Relaxed structures: amorphous SiO2/HfO2 with an oxide layer of 75% Mo and 25% Y

Each slab has the added oxide between SiO2 below and HfO2 above. Learned potentials melted, quenched and relaxed it. DFT then relaxed only its middle, for up to 12 steps.

A slab (Hf24Mo6O117Si24Y2), relaxed in r2SCAN:
173
Lattice="10.5 0 0 0 10.5 0 0 0 30" pbc="T T F"
O 4.976 3.59 5.074
O 7.311 4.863 5.125
O 5.118 6.359 5.134
O 6.064 8.851 5.186
O 5.819 0.955 5.275
O 8.28 0.032 5.406
O 8.697 2.614 5.38
O 0.345 1.408 5.452
O 3.318 1.573 5.552
Si 5.746 4.946 5.59
Si 4.845 2.131 5.825
O 3.46 8.271 5.789
Si 6.719 10.214 5.811
Si 8.514 4.124 5.937
O 9.864 5.05 5.883
Si 5.002 7.804 5.863
Si 9.296 1.217 5.956
Si 1.825 1.175 6.13
O 1.703 10.051 6.135
O 1.164 7.209 6.341
Si 2.095 8.552 6.615
Si 0.31 5.913 6.915
O 5.679 4.941 7.223
O 5.481 2.404 7.336
O 1.847 2.175 7.418
O 7.958 3.794 7.434
O 6.62 9.999 7.448
O 5.318 7.782 7.463
O 9.252 0.925 7.585
O 1.253 4.799 7.647
Si 6.4 3.652 7.907
O 9.771 6.56 7.94
O 2.117 8.838 8.214
Si 1.799 3.466 8.396
Si 5.643 9.071 8.397
O 8.858 8.914 8.614
O 4.357 10.012 8.715
Si 8.936 0.016 8.879
O 3.15 3.894 9.152
Si 9.33 7.442 9.243
Si 2.903 9.721 9.313
O 6.422 3.546 9.476
O 0.761 2.861 9.557
O 10.276 0.284 9.744
O 7.697 0.558 9.783
O 2.293 0.651 9.786
O 8.149 6.511 9.836
O 6.14 8.499 9.823
Si 0.89 1.347 10.154
O 3.715 6.121 10.529
O 10.401 7.654 10.5
O 3 8.771 10.563
Si 3.362 4.528 10.664
Si 6.141 3.577 11.054
O 4.561 3.661 11.323
Si 7.364 0.721 11.377
Si 7.924 6.074 11.405
Si 3.383 7.454 11.391
O 2.059 4.393 11.543
Si 6.16 8.47 11.467
O 6.776 4.944 11.602
O 6.77 2.201 11.661
O 0.589 1.616 11.768
O 6.387 10.031 11.877
O 9.262 5.421 11.975
O 7.349 7.501 12.01
Si 0.523 7.951 12.01
O 4.77 7.911 12.103
O 0.578 9.574 12.116
O 8.758 0.541 12.167
O 1.994 7.269 12.224
Y 0.23 3.945 12.295
Si 10.295 0.386 12.587
O 10.203 7.529 13.353
O 10.367 0.603 14.161
O 0.597 3.316 14.277
O 4.804 6.452 14.601
O 7.289 0.589 14.764
O 0.94 5.881 15.092
Mo 10.032 7.282 15.246
O 8.741 6.094 15.299
O 1.249 8.568 15.435
O 6.205 8.653 15.401
O 8.85 8.718 15.43
O 8.768 2.851 15.605
Mo 9.842 1.542 15.714
Mo 1.18 4.202 15.801
Mo 4.794 7.398 15.978
Mo 7.402 9.913 15.964
O 2.828 4.013 16.084
O 3.869 9.331 16.201
O 0.815 2.072 16.446
O 3.16 7.037 16.678
O 9.088 0.32 16.817
Mo 2.266 8.867 16.84
O 10.296 7.191 17.11
O 5.896 6.664 17.2
O 0.226 4.295 17.313
O 6.451 10.45 17.382
Y 8.267 6.182 17.509
O 1.46 10.302 17.507
O 7.642 7.947 18.735
O 2.207 8.251 18.69
O 1.653 2.04 19.124
O 4.426 1.961 19.145
O 6.918 2.026 19.147
O 9.659 1.985 19.12
O 7.024 5.206 19.061
O 1.681 5.408 19.171
O 9.599 5.527 19.179
O 4.84 8.879 19.175
Hf 5.696 0.329 19.289
Hf 0.417 0.361 19.292
O 4.53 5.356 19.27
O 10.083 8.954 19.272
Hf 0.511 3.703 19.413
Hf 5.801 7.043 19.437
Hf 0.561 7.106 19.42
Hf 5.725 3.63 19.616
Hf 8.468 8.756 20.54
O 7.253 10.428 20.49
O 1.981 10.492 20.541
Hf 3.035 1.893 20.632
Hf 8.337 1.872 20.631
Hf 3.239 8.839 20.586
Hf 3.057 5.415 20.673
Hf 8.306 5.358 20.75
O 1.942 3.669 20.937
O 1.939 7.233 20.934
O 7.142 7.085 20.987
O 4.471 0.165 21.056
O 9.716 0.237 21.073
O 7.154 3.638 21.055
O 9.708 3.671 21.067
O 4.471 7.149 21.091
O 9.74 7.112 21.105
O 4.437 3.594 21.155
O 3.321 1.89 22.776
O 8.572 1.886 22.775
O 3.323 5.383 22.771
O 8.57 5.388 22.771
O 3.32 8.899 22.768
O 8.569 8.898 22.767
O 0.596 1.888 22.974
O 5.846 1.885 22.965
O 0.593 5.385 22.968
O 5.844 5.381 22.972
O 0.594 8.889 22.965
O 5.843 8.884 22.968
Hf 4.727 0.135 23.257
Hf 9.977 0.138 23.259
Hf 4.728 3.631 23.262
Hf 9.98 3.634 23.263
Hf 4.733 7.133 23.258
Hf 9.981 7.138 23.255
Hf 2.064 1.886 24.362
Hf 7.311 1.882 24.358
Hf 2.066 5.385 24.354
Hf 7.316 5.382 24.356
Hf 2.065 8.89 24.352
Hf 7.316 8.886 24.354
O 3.354 0.138 24.73
O 8.603 0.134 24.732
O 3.356 3.637 24.734
O 8.603 3.637 24.731
O 3.357 7.139 24.724
O 8.608 7.139 24.724
O 0.912 0.135 24.786
O 6.16 0.135 24.783
O 0.915 3.639 24.789
O 6.163 3.63 24.787
O 0.919 7.138 24.777
O 6.169 7.133 24.783

A slab (Hf24Mo6O117Si24Y2), relaxed in r2SCAN:
173
Lattice="10.5 0 0 0 10.5 0 0 0 31" pbc="T T F"
O 4.485 0.013 5.048
O 4.401 7.62 5.11
O 4.502 2.638 5.594
Si 3.951 9.093 5.646
O 2.312 8.982 5.688
O 3.802 5.15 5.79
Si 5.057 1.201 6.044
O 6.688 1.162 6.209
O 2.048 3.235 6.422
Si 3.596 3.694 6.438
Si 4.222 6.594 6.391
O 0.42 6.954 6.824
Si 1.615 8.083 6.897
O 10.227 4.294 7.047
O 8.996 0.065 7.096
O 5.656 6.439 7.133
O 4.698 9.013 7.11
O 8.428 6.353 7.323
O 2.917 7.122 7.306
Si 7.608 0.792 7.525
Si 0.862 3.185 7.522
O 4.47 0.941 7.562
Si 9.959 5.845 7.563
O 0.477 1.61 7.705
O 0.916 9.347 7.698
Si 10.395 0.1 7.959
O 4.059 3.789 7.985
Si 6.963 6.134 8.025
O 6.933 4.547 8.316
Si 5.059 10.08 8.258
O 8.03 2.126 8.397
O 6.671 10.283 8.424
O 1.39 3.783 8.949
O 10.344 5.867 9.125
Si 7.296 3.321 9.242
Si 4.368 3.24 9.508
O 9.921 10.437 9.502
O 6.997 6.655 9.564
O 4.24 9.877 9.626
O 5.886 2.684 9.677
Si 0.92 4.988 9.952
O 3.583 1.913 10.05
O 2.188 5.936 10.35
O 8.014 4.17 10.448
O 4.178 4.38 10.64
Si 4.085 0.55 10.754
Si 7.666 5.755 10.79
Si 9.818 10.407 11.094
O 8.962 6.564 11.229
O 0.314 4.422 11.338
Si 3.277 5.446 11.473
O 5.49 0.419 11.575
O 8.505 0.72 11.612
O 0.545 0.754 11.701
O 9.918 8.926 11.713
O 2.991 0.222 11.877
O 6.661 5.766 12.045
O 4.21 6.634 12.047
O 6.158 8.342 12.066
Si 9.636 7.466 12.369
O 2.416 4.855 12.726
Si 5.688 6.882 12.669
Si 5.867 9.797 12.674
Si 1.709 0.557 12.757
Si 0.776 5.046 12.8
O 0.501 6.684 12.77
Si 8.086 1.052 13.147
O 7.269 2.434 13.315
O 8.665 7.606 13.638
O 7.094 10.325 13.58
O 4.608 9.542 13.709
O 1.571 1.781 13.842
O 4.489 1.795 13.784
O 5.272 4.493 13.826
O 1.636 9.766 13.802
O 0.007 4.396 14.028
O 9.452 1.018 14.07
Mo 5.674 2.857 14.34
O 5.803 7.019 14.315
O 2.901 7.327 14.4
Mo 3.135 8.968 14.595
Mo 0.325 1.486 15.252
Hf 7.68 7.523 15.338
O 7.434 5.275 15.553
O 7.015 1.852 15.784
Y 9.538 4.803 15.933
Hf 5.46 5.371 15.907
O 5.078 3.354 15.997
O 8.251 9.263 16.13
O 9.882 2.593 16.161
O 0.35 10.492 16.168
O 9.384 6.979 16.331
O 3.482 9.287 16.268
O 1.932 2.113 16.483
O 1.281 5.162 16.471
O 3.799 6.399 16.691
O 1.346 7.839 16.886
Hf 9.935 8.785 16.997
O 6.431 7.085 17.05
O 5.905 10.23 17.216
Mo 6.864 1.173 17.391
Mo 2.123 6.339 17.416
O 5.584 4.796 17.958
Y 4.849 8.432 18.02
O 8.51 1.254 18.2
Mo 1.973 2.467 18.234
O 8.803 4.753 18.237
O 5.944 2.253 18.447
O 3.042 4.066 18.359
O 0.505 3.324 18.656
Hf 7.121 5.831 18.694
O 1.395 0.775 18.818
O 9.516 8.699 18.859
O 1.15 5.946 18.999
O 3.144 7.406 18.974
O 3.425 1.942 19.452
Hf 4.682 3.68 19.503
O 6.291 7.557 19.658
Hf 10.076 4.858 19.847
O 4.365 9.764 19.8
O 7.192 10.144 19.759
O 8.539 6.365 20.15
Hf 8.402 1.364 20.228
Hf 2.548 0.129 20.369
O 6.115 5.026 20.385
Hf 8.316 8.444 20.367
Hf 2.158 7.05 20.67
O 9.419 3.028 20.895
O 3.656 5.59 20.972
O 1.584 8.943 21.021
O 6.627 1.843 21.076
O 0.332 6.297 21.175
Hf 5.774 10.383 21.161
O 9.282 10.396 21.213
Hf 5.374 6.731 21.343
O 1.397 3.951 21.35
O 4.362 3.176 21.584
O 1.434 1.078 21.82
O 6.586 8.657 21.937
O 3.96 0.435 21.975
O 9.219 7.999 22.196
O 3.713 7.741 22.333
Hf 0.318 2.72 22.49
Hf 2.978 4.36 22.619
Hf 10.304 9.74 22.937
Hf 5.683 2.633 22.999
O 6.355 6.371 23.032
Hf 10.437 6.263 23.105
O 6.489 0.624 23.151
O 1.944 5.994 23.296
Hf 2.848 0.903 23.531
O 10.038 4.327 23.577
Hf 7.71 7.946 23.613
O 9.996 1.159 23.674
O 2.095 2.831 23.703
O 4.729 4.455 23.805
O 1.562 9.958 23.835
O 7.517 3.034 23.869
O 0.476 7.869 24.083
Hf 2.567 8.027 24.086
O 8.652 9.625 24.23
O 8.774 6.368 24.319
O 4.564 1.645 24.355
Hf 8.286 1.284 24.789
Hf 5.371 6.168 24.828
O 3.684 9.759 24.787
Hf 5.604 10.21 24.768
O 6.169 8.238 24.939
Hf 8.41 4.411 25.004
O 3.617 6.899 25.331
O 6.756 5.169 25.802
O 9.008 2.755 25.908
O 6.844 0.592 25.959

A slab (Hf24Mo6O117Si24Y2), relaxed in r2SCAN:
173
Lattice="10.5 0 0 0 10.5 0 0 0 31" pbc="T T F"
O 0.985 2.749 5.499
O 1.237 5.369 5.626
O 4.037 5.784 5.697
O 2.121 0.061 5.873
O 10.129 0.573 5.874
O 2.299 7.861 5.851
O 9.185 4.072 6.082
Si 1.067 1.28 6.208
Si 0.334 4.105 6.196
O 6.572 4.59 6.185
Si 2.515 6.272 6.174
O 6.233 7.219 6.245
O 8.583 8.67 6.178
O 7.373 2.01 6.261
Si 5.492 5.781 6.511
Si 7.741 3.559 6.713
Si 1.964 9.177 6.748
O 6.373 9.893 6.718
Si 9.562 9.841 6.786
Si 7.108 8.425 6.877
Si 7.122 0.737 7.276
O 0.416 9.106 7.298
O 8.574 0.166 7.803
O 1.441 1.63 7.777
O 0.587 4.054 7.797
O 2.531 6.176 7.791
O 5.068 5.57 8.071
O 2.905 9.26 8.074
O 3.155 3.699 8.342
O 7.752 3.458 8.368
O 7.347 8.009 8.437
O 6.284 1.317 8.533
Si 1.657 3.068 8.513
Si 3.575 5.255 8.626
Si 7.034 2.432 9.459
Si 2.824 9.538 9.677
Si 7.471 8.027 10.031
O 1.292 3.228 10.062
O 3.547 5.739 10.122
O 2.732 0.606 10.226
O 5.938 3.224 10.332
O 1.511 8.779 10.31
O 4.133 8.951 10.403
O 7.435 9.626 10.36
O 8.01 1.655 10.55
O 8.76 7.248 10.523
O 9.988 10.414 10.686
O 6.163 7.438 10.831
Si 8.427 0.163 11.058
Si 0.584 9.48 11.433
Si 1.22 3.678 11.625
Si 4.92 8.145 11.557
Si 3.523 5.59 11.71
Si 2.559 0.984 11.825
Si 6.032 3.87 11.822
O 7.227 4.877 11.942
Y 9.05 5.766 12.014
O 10.244 3.988 12.075
O 2.051 5.045 12.068
O 4.6 4.515 12.203
O 2.045 2.432 12.278
O 3.924 7.062 12.275
O 1.516 10.387 12.4
O 10.371 8.47 12.497
O 3.962 0.773 12.595
O 8.371 10.176 12.67
O 5.448 9.142 12.755
O 6.189 2.664 12.91
Si 9.037 8.859 13.365
O 8.388 7.326 13.548
Si 4.74 10.309 13.607
Si 5.692 2.419 14.395
O 5.622 0.792 14.573
O 3.659 9.542 14.599
O 4.189 3.039 14.745
O 9.167 8.991 14.978
O 8.147 5.411 15.182
O 6.594 3.23 15.48
Mo 8.454 7.279 15.602
O 6.778 7.957 15.773
O 1.793 2.551 16.1
O 1.772 8.259 16.154
Mo 3.2 3.437 16.26
Mo 3.235 9.204 16.349
O 2.683 5.109 16.471
Mo 7.018 4.722 16.59
O 9.886 7.108 16.596
O 5.406 5.489 16.735
O 5.049 9.485 16.926
O 9.361 0.232 17.071
O 2.815 0.184 17.169
O 7.622 6.352 17.389
O 6.694 0.837 17.595
Y 1.459 6.598 17.625
Hf 5.798 7.566 17.558
O 4.146 2.732 17.663
O 3.647 7.737 17.718
O 0.287 4.71 17.925
O 7.437 3.711 17.957
Mo 8.186 0.076 18.237
Hf 4.669 0.684 18.219
O 7.343 8.835 18.258
O 0.439 2.049 18.852
Mo 0.381 3.659 19.329
O 8.402 1.461 19.535
O 3.084 1.278 19.598
O 4.988 9.73 19.555
O 2.231 4.037 19.661
O 2.25 6.722 19.696
O 5.792 7.128 19.656
O 5.616 1.747 19.837
O 5.528 4.316 19.789
O 9.133 9.636 19.823
O 9.046 6.744 19.899
O 9.119 3.93 19.957
Hf 7.225 3.167 20.064
Hf 3.934 3.102 20.198
Hf 7.699 8.103 20.19
Hf 3.534 8.318 20.185
O 1.889 9.367 20.167
Hf 2.206 0.454 21.25
Hf 8.928 0.527 21.319
O 0.476 4.354 21.284
Hf 5.6 5.713 21.333
Hf 5.492 0.321 21.406
Hf 9.229 5.54 21.42
Hf 2.06 5.641 21.379
O 7.202 9.736 21.434
O 7.307 4.54 21.549
O 3.842 4.54 21.643
O 0.312 1.236 21.678
O 7.357 1.819 21.805
O 3.869 7.051 21.765
O 3.842 9.714 21.757
O 3.882 1.829 21.868
O 0.378 6.803 21.931
O 7.291 7.017 21.872
O 2.084 0.554 23.496
O 5.593 0.557 23.494
O 9.095 0.556 23.489
O 2.082 5.806 23.498
O 5.592 5.81 23.494
O 9.089 5.81 23.5
O 2.087 3.078 23.696
O 5.59 3.081 23.686
O 9.088 3.084 23.687
O 2.097 8.331 23.693
O 5.597 8.334 23.684
O 9.1 8.332 23.692
Hf 0.336 1.964 23.979
Hf 3.84 1.966 23.981
Hf 7.341 1.966 23.975
Hf 0.346 7.214 23.986
Hf 3.846 7.217 23.979
Hf 7.346 7.217 23.98
Hf 2.088 4.549 25.081
Hf 9.088 4.55 25.081
Hf 5.591 4.551 25.075
Hf 2.097 9.799 25.081
Hf 5.599 9.799 25.076
Hf 9.099 9.802 25.077
O 3.843 0.59 25.449
O 7.35 0.59 25.445
O 3.839 5.841 25.447
O 0.341 0.588 25.45
O 0.334 3.397 25.508
O 3.842 3.401 25.506
O 7.338 3.4 25.504
O 0.34 5.839 25.458
O 7.337 5.842 25.453
O 0.351 8.646 25.513
O 3.852 8.649 25.508
O 7.346 8.65 25.506

A slab (Hf24Mo6O117Si24Y2), relaxed in r2SCAN:
173
Lattice="10.5 0 0 0 10.5 0 0 0 31" pbc="T T F"
O 5.09 1.649 5.512
O 2.459 2.173 5.528
O 3.092 10.142 5.495
O 7.808 2.2 5.777
O 2.63 7.328 5.802
Si 3.602 1.123 5.998
O 6.095 4.151 6.039
O 10.441 2.784 6.092
Si 6.279 2.517 6.229
O 2.141 4.635 6.186
O 0.182 6.115 6.248
O 9.418 0.23 6.256
Si 3.26 8.761 6.345
Si 1.507 3.139 6.425
Si 9.194 1.832 6.554
Si 1.749 6.162 6.578
O 4.846 8.746 6.569
O 8.343 5.433 6.685
O 9.32 8.074 6.812
Si 6.777 5.261 7.029
O 6.265 6.781 6.984
O 7.219 9.412 7.107
Si 9.443 6.507 7.184
Si 8.832 9.543 7.208
Si 6.088 8.315 7.475
O 3.617 1.126 7.628
O 6.202 2.205 7.828
O 2.619 8.9 7.823
O 1.699 2.822 8.019
O 8.988 1.961 8.178
O 1.749 6.509 8.185
O 6.53 4.688 8.529
Si 3.077 2.262 8.655
O 9.324 9.931 8.707
O 4.138 3.494 8.756
O 9.465 6.393 8.815
Si 5.746 3.326 8.906
Si 2.61 7.685 8.897
O 5.972 8.357 9.107
O 3.969 6.852 9.211
Si 9.467 0.927 9.311
O 0.514 1.196 9.568
O 2.944 1.632 10.119
Si 5.259 7.326 10.128
Si 9.356 5.835 10.347
O 2.025 8.306 10.295
O 6.021 2.676 10.37
O 8.29 4.567 10.536
O 5.958 5.981 10.642
O 8.693 1.123 10.691
Si 1.506 1.423 10.792
O 0.227 5.79 11.114
O 4.965 0.371 11.463
Si 7.221 5.421 11.488
O 8.363 6.672 11.549
O 5.165 8.211 11.475
O 1.374 0.09 11.655
Si 5.653 1.846 11.72
Si 1.816 9.056 11.707
O 1.202 2.651 11.752
Si 8.578 1.229 12.293
Si 4.694 9.506 12.289
O 0.528 8.457 12.54
O 7.026 1.525 12.553
O 3.148 9.122 12.6
O 4.748 2.749 12.682
O 6.688 4.745 12.836
O 9.09 10.319 12.915
O 9.45 2.396 12.995
Si 0.509 2.804 13.201
Y 10.215 6.365 13.151
O 0.687 4.377 13.546
Si 10.142 9.356 13.654
O 5.431 9.706 13.742
Hf 5.359 3.937 14.161
O 1.246 2.095 14.421
O 1.565 6.452 14.48
O 8.923 5.32 14.62
O 9.417 8.251 14.573
O 3.344 3.935 14.71
O 4.944 5.975 14.7
O 0.619 10.014 14.737
O 5.777 1.761 15.063
Mo 1.822 4.827 15.132
Mo 5.155 0.155 15.324
O 3.719 8.38 15.529
O 3.48 0.465 15.623
O 6.607 4.212 15.794
Hf 1.482 0.941 16.048
Mo 7.966 5.356 16.072
Mo 4.168 6.83 16.077
O 0.63 4.285 16.267
O 7.426 6.999 16.322
Hf 9.964 9.294 16.519
O 2.823 5.744 16.598
O 10.075 1.042 16.669
O 5.918 9.86 16.698
O 10.302 7.319 17.208
O 1.988 2.31 17.362
O 8.904 4.842 17.478
O 5.181 7.034 17.507
O 1.17 9.72 17.475
O 7.797 2.429 17.645
O 8.421 9.344 17.663
O 4.827 2.281 17.943
Y 10.197 2.92 17.861
Hf 6.784 8.31 18.03
Mo 6.436 2.383 18.713
Mo 9.764 6.933 18.869
O 7.993 6.824 19.026
Hf 2.97 2.562 19.117
O 2.483 7.763 19.22
O 3.303 4.462 19.428
O 2.338 0.643 19.644
O 0.923 3.048 19.646
O 0.246 5.651 19.552
Hf 1.478 9.333 19.578
O 6.808 0.943 19.67
O 6.542 3.895 19.687
O 6.035 8.61 19.733
O 10.16 8.401 19.795
Hf 2.802 6.128 20.289
O 4.348 1.817 20.72
O 9.145 4.04 21.168
O 4.319 6.651 21.262
Hf 0.595 3.969 21.456
Hf 7.29 4.274 21.538
Hf 5.972 0.649 21.573
Hf 2.878 0.654 21.64
Hf 5.771 7.898 21.602
O 1.691 9.569 21.606
O 4.436 9.817 21.733
O 1.644 5.627 21.828
O 6.963 6.186 21.992
O 1.813 2.438 22.051
O 6.908 2.41 22.1
O 7.017 9.528 22.085
O 0.395 0.746 23.697
O 5.644 0.741 23.709
O 0.39 4.241 23.697
O 5.64 4.235 23.711
O 0.392 7.743 23.699
O 5.641 7.731 23.71
O 2.924 0.74 23.893
O 8.173 0.738 23.902
O 2.92 4.244 23.895
O 8.167 4.236 23.91
O 2.922 7.743 23.895
O 8.17 7.738 23.905
Hf 1.807 2.492 24.176
Hf 7.056 2.486 24.197
Hf 1.806 5.993 24.178
Hf 7.056 5.987 24.197
Hf 1.807 9.492 24.179
Hf 7.059 9.488 24.192
Hf 4.39 0.739 25.289
Hf 9.648 0.739 25.288
Hf 4.389 4.24 25.291
Hf 9.648 4.237 25.289
Hf 4.389 7.739 25.291
Hf 9.646 7.739 25.289
O 0.443 2.492 25.654
O 3.243 2.491 25.706
O 5.686 2.486 25.669
O 8.5 2.486 25.722
O 0.442 5.99 25.655
O 3.243 5.993 25.71
O 5.686 5.984 25.669
O 8.502 5.99 25.719
O 0.441 9.494 25.654
O 3.243 9.491 25.713
O 5.685 9.488 25.66
O 8.5 9.49 25.719

A slab (Hf24Mo6O117Si24Y2), relaxed in r2SCAN:
173
Lattice="10.5 0 0 0 10.5 0 0 0 31" pbc="T T F"
O 4.387 8.602 5.441
O 2.157 7.042 5.581
O 7.006 9.18 5.606
O 1.742 9.541 5.659
O 4.971 0.527 5.851
O 9.665 8.575 5.869
Si 2.89 8.423 6.017
Si 5.517 9.542 6.158
O 5.868 2.868 6.296
O 2.182 4.626 6.321
O 10.315 5.756 6.261
O 10.125 0.453 6.389
O 7.888 6.806 6.365
Si 8.16 8.385 6.44
O 8.047 4.34 6.465
Si 0.329 9.527 6.479
O 3.144 2.26 6.604
Si 1.388 6 6.558
Si 4.702 1.822 6.763
O 0.4 2.81 6.779
Si 8.85 5.644 6.929
Si 1.938 3.24 7.084
Si 7.188 3.207 7.187
O 8.286 2.009 7.343
Si 9.874 1.693 7.361
O 3.113 8.473 7.634
O 5.635 9.435 7.771
O 8.072 8.752 8.034
O 0.643 9.047 8.016
O 1.496 6.551 8.09
O 4.987 1.571 8.355
O 8.966 5.626 8.553
Si 1.843 8.073 8.558
O 1.97 3.516 8.668
O 6.578 3.609 8.657
O 10.328 1.296 8.845
Si 6.776 9.222 8.898
Si 5.498 2.68 9.446
O 7.306 0.018 9.725
O 4.168 3.374 10.009
O 6.071 8.27 10.024
Si 2.588 3.067 10.077
Si 9.276 5.752 10.117
O 2.187 8.239 10.111
Si 0.465 1.124 10.3
O 2.055 1.53 10.31
O 0.365 5.863 10.402
O 6.2 2.108 10.767
O 8.562 7.065 10.758
O 0.125 10.137 10.862
Si 6.837 0.691 11.13
O 8.761 4.523 11.072
O 2.04 3.999 11.24
O 10.213 2.151 11.305
Si 5.654 8.609 11.569
Si 1.257 5.318 11.655
Si 2.548 8.013 11.684
O 5.746 10.209 11.799
O 4.136 8.212 11.917
O 2.263 6.483 12.095
O 8.02 0.904 12.18
Si 8.31 7.384 12.33
Si 0.1 9.62 12.418
O 6.786 7.907 12.524
Si 9.367 1.681 12.607
O 1.587 8.97 12.606
Si 9.179 4.57 12.662
O 9.454 8.483 12.731
O 0.235 4.95 12.847
O 8.398 5.955 13.21
O 10.26 0.474 13.302
O 8.945 3.097 13.326
O 3.251 3.968 13.75
O 5.854 5.412 14.305
Mo 4.257 4.45 15.003
O 5.728 2.913 15.187
Mo 7.117 5.916 15.526
O 8.174 7.525 15.475
O 3.613 5.899 15.742
O 8.141 4.618 15.787
O 0.802 4.529 15.867
O 4.513 8.808 15.982
O 10.334 9.597 16.401
O 3.876 3.549 16.603
Mo 9.425 8.164 16.734
O 0.939 1.859 16.818
Mo 5.579 2.216 16.842
O 7.066 1.187 17.033
O 6.143 6.02 16.976
O 4.502 0.864 17.078
Mo 0.807 3.603 17.279
O 10.466 6.947 17.261
Mo 4.031 9.245 17.529
O 2.461 10.075 17.57
O 9.759 3.777 18.075
Y 3.986 5.375 18.053
O 3.242 7.711 18.186
O 8.427 8.636 18.176
Hf 0.739 0.404 18.299
O 5.772 3.307 18.272
O 2.102 4.278 18.457
Hf 7.534 0.081 18.674
O 9.307 0.841 18.668
O 5.604 9.341 18.682
O 0.509 9.176 19.538
O 1.189 1.777 19.55
O 7.065 1.441 20.036
Y 9.357 2.751 20.125
O 4.13 4.455 20.087
O 4.12 1.852 20.2
O 0.531 6.722 20.224
O 7.557 6.937 20.226
O 4.265 7.086 20.236
Hf 2.219 8.061 20.208
Hf 9.392 7.984 20.277
O 7.589 4.099 20.387
Hf 2.363 3.183 20.509
Hf 5.781 3.162 20.467
O 7.919 9.537 20.541
Hf 5.971 8.262 20.554
O 0.501 3.975 20.713
O 3.026 9.738 20.699
O 5.633 9.882 21.643
Hf 3.94 0.65 21.761
Hf 7.515 5.571 21.836
Hf 0.589 5.573 21.94
Hf 4.099 5.795 21.853
Hf 7.416 0.537 21.96
O 9.016 1.677 22.036
O 5.722 4.604 21.983
O 2.451 4.706 21.972
O 2.329 7.247 22.082
O 9.375 7.598 22.146
O 5.825 1.902 22.194
O 2.441 1.973 22.159
O 5.857 7.15 22.228
O 9.267 4.999 22.321
O 0.54 3.766 23.814
O 4.04 3.767 23.815
O 7.542 3.764 23.814
O 0.548 9.018 23.809
O 4.047 9.012 23.81
O 7.542 9.016 23.812
O 0.541 1.241 24.007
O 4.043 1.239 24.001
O 7.539 1.238 24.005
O 0.537 6.49 24.008
O 4.041 6.487 24.011
O 7.545 6.486 24.002
Hf 2.292 2.356 24.294
Hf 5.79 2.358 24.296
Hf 9.289 2.356 24.296
Hf 2.29 7.603 24.293
Hf 5.794 7.604 24.294
Hf 9.29 7.606 24.293
Hf 0.536 5.018 25.399
Hf 4.038 5.018 25.401
Hf 7.541 5.02 25.398
Hf 0.542 10.268 25.394
Hf 4.044 10.268 25.392
Hf 7.54 10.271 25.396
O 2.295 0.914 25.817
O 5.789 0.919 25.823
O 9.289 0.919 25.823
O 2.288 3.722 25.769
O 5.788 3.726 25.77
O 9.289 3.726 25.769
O 2.285 6.165 25.823
O 5.794 6.167 25.821
O 9.287 6.17 25.828
O 2.295 8.973 25.765
O 5.795 8.975 25.767
O 9.295 8.979 25.761
